Relaxed structures from a DFT study of interstitial He at the 1/2⟨110⟩ 60° dislocation in Al (Fm-3m)

They can include metastable forms and reference structures, such as a clean host or a free molecule. Learned potentials proposed many of the starting structures, and made any amorphous part.

The defect in the perfect supercell (Al243He), relaxed in PBEsol with the first 33 atoms held:
244
Lattice="22.1298 0 1.4196 12.2943 20.8642 1.4196 0 0 8.5178" pbc="T T T"
Al 5.737 4.637 1.42
Al 7.377 6.955 1.42
Al 15.573 11.591 1.42
Al 4.918 6.955 2.839
Al 24.589 6.955 2.839
Al 11.475 9.273 2.839
Al 21.31 9.273 2.839
Al 18.032 11.591 2.839
Al 5.737 4.637 4.259
Al 7.377 6.955 4.259
Al 23.769 9.273 4.259
Al 15.573 11.591 4.259
Al 20.491 11.591 4.259
Al 17.212 13.91 4.259
Al 4.918 6.955 5.679
Al 24.589 6.955 5.679
Al 11.475 9.273 5.679
Al 21.31 9.273 5.679
Al 18.032 11.591 5.679
Al 5.737 4.637 7.098
Al 7.377 6.955 7.098
Al 23.769 9.273 7.098
Al 15.573 11.591 7.098
Al 20.491 11.591 7.098
Al 17.212 13.91 7.098
Al 4.918 6.955 8.518
Al 24.589 6.955 8.518
Al 11.475 9.273 8.518
Al 21.31 9.273 8.518
Al 18.032 11.591 8.518
Al 23.769 9.273 9.937
Al 20.491 11.591 9.937
Al 17.212 13.91 9.937
Al 2.469 0.002 1.417
Al 7.37 0.002 1.42
Al 12.246 0.003 1.439
Al 4.101 2.32 1.419
Al 9.008 2.324 1.421
Al 13.913 2.359 1.44
Al 18.888 2.368 1.425
Al 10.647 4.643 1.421
Al 15.573 4.646 1.415
Al 12.292 6.959 1.421
Al 17.213 6.962 1.42
Al 9.017 9.27 1.42
Al 13.933 9.277 1.419
Al 10.657 11.587 1.421
Al 12.302 13.903 1.421
Al 13.942 16.223 1.422
Al 17.306 0.134 1.551
Al 0.029 0.004 2.84
Al 4.918 0.002 2.839
Al 9.818 0 2.846
Al 1.65 2.324 2.84
Al 6.554 2.319 2.841
Al 11.463 2.326 2.844
Al 21.327 2.332 2.842
Al 3.283 4.64 2.84
Al 8.192 4.639 2.838
Al 22.955 4.642 2.84
Al 13.106 4.65 2.846
Al 18.039 4.657 2.841
Al 9.834 6.957 2.84
Al 14.75 6.965 2.837
Al 19.675 6.964 2.84
Al 6.557 9.27 2.84
Al 16.393 9.277 2.839
Al 26.227 9.269 2.837
Al 8.198 11.581 2.837
Al 13.116 11.589 2.84
Al 22.946 11.585 2.838
Al 27.866 11.585 2.839
Al 9.843 13.895 2.847
Al 14.757 13.908 2.838
Al 19.668 13.907 2.838
Al 24.574 13.89 2.837
Al 29.506 13.899 2.835
Al 11.488 16.219 2.845
Al 16.395 16.227 2.84
Al 21.303 16.224 2.839
Al 26.192 16.179 2.842
Al 13.13 18.546 2.847
Al 18.03 18.545 2.838
Al 22.939 18.54 2.833
Al 19.72 0.013 2.859
Al 16.391 2.367 2.86
Al 31.169 16.186 2.861
Al 32.834 18.542 2.861
Al 27.772 18.414 2.971
Al 30.311 18.561 4.231
Al 27.063 20.852 4.23
Al 2.469 0.002 4.262
Al 7.367 0 4.259
Al 12.3 0.005 4.258
Al 17.222 0.015 4.261
Al 4.1 2.322 4.259
Al 9.007 2.322 4.259
Al 13.93 2.31 4.258
Al 18.87 2.341 4.26
Al 10.647 4.644 4.259
Al 15.564 4.664 4.259
Al 20.502 4.651 4.26
Al 12.292 6.964 4.259
Al 17.212 6.966 4.259
Al 22.135 6.961 4.258
Al 9.017 9.271 4.259
Al 13.933 9.275 4.259
Al 18.856 9.28 4.259
Al 10.658 11.582 4.259
Al 25.403 11.581 4.258
Al 12.303 13.902 4.259
Al 22.123 13.903 4.259
Al 27.043 13.891 4.259
Al 13.942 16.224 4.258
Al 18.849 16.224 4.259
Al 23.753 16.215 4.26
Al 28.689 16.179 4.278
Al 15.582 18.547 4.259
Al 20.48 18.545 4.256
Al 25.359 18.53 4.277
Al 0.009 0.006 5.685
Al 4.919 0.002 5.679
Al 9.819 0 5.671
Al 19.718 0.016 5.662
Al 1.646 2.322 5.679
Al 6.554 2.319 5.677
Al 11.462 2.326 5.673
Al 21.326 2.332 5.678
Al 16.39 2.366 5.66
Al 3.281 4.639 5.68
Al 8.193 4.638 5.68
Al 22.955 4.643 5.679
Al 13.106 4.651 5.671
Al 18.036 4.656 5.68
Al 9.834 6.957 5.678
Al 14.751 6.965 5.681
Al 19.676 6.965 5.68
Al 6.556 9.27 5.679
Al 16.393 9.276 5.678
Al 26.223 9.266 5.679
Al 8.199 11.582 5.681
Al 13.116 11.589 5.678
Al 22.944 11.586 5.679
Al 27.868 11.58 5.678
Al 9.843 13.896 5.671
Al 14.757 13.907 5.68
Al 19.666 13.906 5.678
Al 24.577 13.896 5.678
Al 29.515 13.883 5.678
Al 11.487 16.22 5.674
Al 16.395 16.228 5.677
Al 21.299 16.222 5.678
Al 26.208 16.205 5.678
Al 31.149 16.237 5.679
Al 13.131 18.546 5.671
Al 18.031 18.544 5.679
Al 22.919 18.543 5.678
Al 27.856 18.531 5.678
Al 32.778 18.541 5.679
Al 17.303 0.131 6.969
Al 2.463 0.001 7.099
Al 7.371 0.002 7.097
Al 12.246 0.004 7.077
Al 4.101 2.319 7.098
Al 9.008 2.323 7.096
Al 13.911 2.359 7.077
Al 18.886 2.366 7.096
Al 10.648 4.643 7.097
Al 15.573 4.647 7.103
Al 20.505 4.656 7.101
Al 12.293 6.959 7.097
Al 17.214 6.961 7.099
Al 22.134 6.961 7.1
Al 9.017 9.27 7.099
Al 13.933 9.276 7.098
Al 18.852 9.277 7.101
Al 10.658 11.587 7.097
Al 25.404 11.582 7.098
Al 12.303 13.903 7.097
Al 22.123 13.904 7.098
Al 27.04 13.889 7.097
Al 13.942 16.222 7.097
Al 18.848 16.227 7.099
Al 23.752 16.215 7.096
Al 28.688 16.18 7.079
Al 15.579 18.545 7.098
Al 20.48 18.545 7.101
Al 25.359 18.533 7.079
Al 30.31 18.558 7.127
Al 27.06 20.851 7.123
Al 27.773 18.416 8.387
Al 0.01 0.005 8.514
Al 4.919 0.001 8.517
Al 9.82 0.003 8.517
Al 14.578 0.123 8.516
Al 1.646 2.321 8.518
Al 6.556 2.32 8.517
Al 11.457 2.329 8.517
Al 16.393 2.297 8.518
Al 21.321 2.319 8.519
Al 3.281 4.638 8.517
Al 8.191 4.64 8.518
Al 13.106 4.648 8.517
Al 18.031 4.647 8.519
Al 22.955 4.639 8.518
Al 9.836 6.955 8.517
Al 14.754 6.958 8.518
Al 19.673 6.962 8.52
Al 6.557 9.27 8.518
Al 16.392 9.276 8.518
Al 26.227 9.27 8.519
Al 8.196 11.588 8.518
Al 13.114 11.591 8.518
Al 22.946 11.585 8.517
Al 27.866 11.584 8.518
Al 9.844 13.898 8.518
Al 14.759 13.905 8.518
Al 19.668 13.908 8.518
Al 24.574 13.889 8.519
Al 29.505 13.9 8.522
Al 11.493 16.217 8.519
Al 16.393 16.227 8.518
Al 21.303 16.225 8.517
Al 26.192 16.179 8.513
Al 31.167 16.186 8.497
Al 13.13 18.543 8.519
Al 18.03 18.546 8.518
Al 22.939 18.542 8.522
Al 32.835 18.542 8.498
Al 20.505 4.657 9.937
Al 22.134 6.961 9.938
Al 18.852 9.277 9.936
Al 25.406 11.584 9.936
Al 22.124 13.907 9.937
Al 27.048 13.9 9.937
Al 18.848 16.227 9.937
Al 23.758 16.227 9.937
Al 28.686 16.252 9.937
Al 30.506 18.421 9.937
Al 15.578 18.545 9.938
Al 20.486 18.546 9.937
Al 25.426 18.552 9.937
He 28.691 19.701 9.943
Al 31.946 20.858 9.938

The defect in the perfect supercell (Al243He), relaxed in PBEsol with the first 30 atoms held:
244
Lattice="22.1298 0 1.4196 12.2943 20.8642 1.4196 0 0 8.5178" pbc="T T T"
Al 9.016 9.273 1.42
Al 10.655 11.591 1.42
Al 8.196 11.591 2.839
Al 27.867 11.591 2.839
Al 24.589 13.91 2.839
Al 21.31 16.228 2.839
Al 9.016 9.273 4.259
Al 10.655 11.591 4.259
Al 27.048 13.91 4.259
Al 18.851 16.228 4.259
Al 23.769 16.228 4.259
Al 20.491 18.546 4.259
Al 8.196 11.591 5.679
Al 27.867 11.591 5.679
Al 24.589 13.91 5.679
Al 21.31 16.228 5.679
Al 9.016 9.273 7.098
Al 10.655 11.591 7.098
Al 27.048 13.91 7.098
Al 18.851 16.228 7.098
Al 23.769 16.228 7.098
Al 20.491 18.546 7.098
Al 8.196 11.591 8.518
Al 27.867 11.591 8.518
Al 24.589 13.91 8.518
Al 21.31 16.228 8.518
Al 27.048 13.91 9.937
Al 18.851 16.228 9.937
Al 23.769 16.228 9.937
Al 20.491 18.546 9.937
Al 7.379 -0.001 1.421
Al 4.115 2.318 1.427
Al 9.015 2.317 1.419
Al 13.924 2.312 1.414
Al 5.748 4.638 1.417
Al 10.649 4.638 1.42
Al 15.523 4.64 1.44
Al 7.38 6.956 1.419
Al 12.286 6.96 1.421
Al 17.191 6.997 1.441
Al 13.925 9.28 1.421
Al 15.571 11.596 1.421
Al 12.295 13.906 1.419
Al 13.935 16.224 1.421
Al 12.317 20.824 1.441
Al 18.759 2.186 1.55
Al 20.585 4.768 1.551
Al 0.004 0.009 2.84
Al 1.633 2.313 2.84
Al 6.566 2.319 2.839
Al 11.465 2.317 2.836
Al 21.297 2.332 2.813
Al 3.309 4.64 2.84
Al 8.197 4.638 2.839
Al 13.097 4.637 2.846
Al 18.048 4.625 2.811
Al 4.929 6.96 2.84
Al 9.833 6.955 2.841
Al 14.741 6.963 2.844
Al 24.606 6.968 2.842
Al 6.561 9.276 2.839
Al 11.471 9.275 2.838
Al 16.385 9.287 2.846
Al 21.318 9.294 2.841
Al 26.234 9.279 2.84
Al 13.112 11.594 2.84
Al 18.029 11.601 2.837
Al 22.954 11.601 2.84
Al 9.835 13.906 2.839
Al 14.753 13.91 2.839
Al 19.672 13.913 2.839
Al 29.506 13.905 2.837
Al 11.477 16.218 2.837
Al 16.394 16.225 2.84
Al 26.224 16.222 2.838
Al 31.144 16.221 2.839
Al 13.121 18.532 2.847
Al 18.036 18.544 2.838
Al 22.947 18.544 2.838
Al 27.853 18.527 2.837
Al 32.785 18.535 2.835
Al 29.472 20.816 2.841
Al 14.766 20.856 2.845
Al 24.582 20.861 2.839
Al 16.345 2.303 2.857
Al 22.999 4.65 2.859
Al 19.67 7.003 2.859
Al 7.38 0 4.258
Al 4.115 2.318 4.252
Al 9.016 2.317 4.259
Al 13.904 2.315 4.258
Al 18.841 2.304 4.258
Al 5.748 4.638 4.262
Al 10.646 4.636 4.259
Al 15.58 4.642 4.258
Al 20.501 4.652 4.26
Al 17.209 6.946 4.258
Al 7.379 6.958 4.259
Al 12.286 6.959 4.259
Al 22.149 6.977 4.26
Al 13.925 9.281 4.259
Al 18.843 9.3 4.259
Al 23.781 9.287 4.26
Al 15.57 11.6 4.259
Al 20.49 11.603 4.259
Al 25.414 11.597 4.258
Al 12.295 13.908 4.259
Al 17.212 13.912 4.259
Al 22.135 13.917 4.259
Al 13.936 16.219 4.259
Al 28.682 16.218 4.258
Al 15.581 18.539 4.259
Al 25.402 18.54 4.259
Al 30.322 18.527 4.258
Al 31.968 20.816 4.278
Al 17.221 20.86 4.258
Al 22.128 20.861 4.259
Al 27.032 20.851 4.26
Al 9.832 -0.001 5.679
Al 1.688 2.315 5.659
Al 6.563 2.317 5.678
Al 11.465 2.317 5.681
Al 16.344 2.305 5.659
Al 21.295 2.33 5.707
Al 3.288 4.643 5.685
Al 8.198 4.638 5.679
Al 13.097 4.637 5.671
Al 18.046 4.623 5.705
Al 22.998 4.652 5.661
Al 4.925 6.958 5.679
Al 9.833 6.955 5.678
Al 14.74 6.963 5.673
Al 19.669 7.003 5.66
Al 24.605 6.968 5.678
Al 6.56 9.275 5.68
Al 11.471 9.275 5.68
Al 16.385 9.288 5.671
Al 21.315 9.292 5.679
Al 26.234 9.28 5.679
Al 13.113 11.594 5.678
Al 18.03 11.601 5.681
Al 22.955 11.602 5.679
Al 9.835 13.906 5.679
Al 14.753 13.91 5.679
Al 19.671 13.913 5.678
Al 29.502 13.902 5.679
Al 11.478 16.218 5.681
Al 16.395 16.226 5.678
Al 26.223 16.222 5.679
Al 31.146 16.216 5.678
Al 13.122 18.533 5.671
Al 18.036 18.544 5.68
Al 22.945 18.543 5.678
Al 27.856 18.532 5.678
Al 32.794 18.519 5.678
Al 29.487 20.842 5.677
Al 14.765 20.856 5.674
Al 24.578 20.859 5.678
Al 18.758 2.186 6.967
Al 20.584 4.768 6.968
Al 7.378 -0.001 7.099
Al 4.114 2.315 7.099
Al 9.014 2.318 7.099
Al 13.923 2.314 7.102
Al 5.742 4.637 7.099
Al 10.65 4.638 7.097
Al 15.524 4.641 7.077
Al 7.38 6.955 7.098
Al 12.287 6.96 7.096
Al 17.189 6.997 7.077
Al 22.165 7.004 7.096
Al 13.926 9.28 7.097
Al 18.852 9.284 7.103
Al 23.783 9.292 7.101
Al 15.571 11.596 7.097
Al 20.492 11.598 7.099
Al 25.412 11.598 7.1
Al 12.295 13.906 7.098
Al 17.211 13.913 7.098
Al 22.13 13.914 7.101
Al 13.936 16.223 7.097
Al 28.683 16.219 7.098
Al 15.581 18.54 7.097
Al 25.402 18.541 7.097
Al 30.319 18.526 7.097
Al 12.315 20.823 7.078
Al 31.967 20.816 7.078
Al 17.22 20.859 7.097
Al 27.031 20.851 7.096
Al 9.832 -0.001 8.518
Al 14.742 0 8.517
Al 19.67 0.022 8.518
Al 21.486 2.196 8.518
Al 1.688 2.314 8.539
Al 6.562 2.317 8.519
Al 11.47 2.318 8.517
Al 16.412 2.324 8.518
He 19.666 3.481 8.518
Al 3.289 4.641 8.514
Al 8.198 4.637 8.517
Al 13.098 4.64 8.517
Al 22.931 4.631 8.518
Al 17.852 4.762 8.517
Al 19.672 6.932 8.518
Al 4.925 6.957 8.518
Al 9.835 6.956 8.517
Al 14.735 6.966 8.517
Al 24.6 6.956 8.519
Al 6.56 9.274 8.517
Al 11.469 9.277 8.518
Al 16.384 9.285 8.517
Al 21.31 9.283 8.519
Al 26.234 9.276 8.518
Al 13.114 11.592 8.517
Al 18.032 11.595 8.518
Al 22.952 11.599 8.519
Al 9.836 13.906 8.518
Al 14.753 13.91 8.518
Al 19.671 13.913 8.518
Al 29.506 13.906 8.519
Al 11.475 16.224 8.518
Al 16.392 16.227 8.518
Al 26.224 16.222 8.517
Al 31.144 16.221 8.518
Al 13.122 18.535 8.518
Al 18.038 18.543 8.518
Al 22.947 18.544 8.518
Al 27.853 18.526 8.518
Al 32.784 18.536 8.522
Al 29.47 20.815 8.513
Al 14.772 20.853 8.518
Al 24.582 20.862 8.517
Al 22.166 7.004 9.943
Al 18.852 9.283 9.933
Al 23.784 9.294 9.937
Al 20.492 11.598 9.938
Al 25.412 11.598 9.938
Al 17.211 13.913 9.937
Al 22.131 13.914 9.936
Al 28.685 16.221 9.936
Al 15.58 18.539 9.939
Al 25.403 18.543 9.937
Al 30.327 18.536 9.936
Al 17.22 20.859 9.939
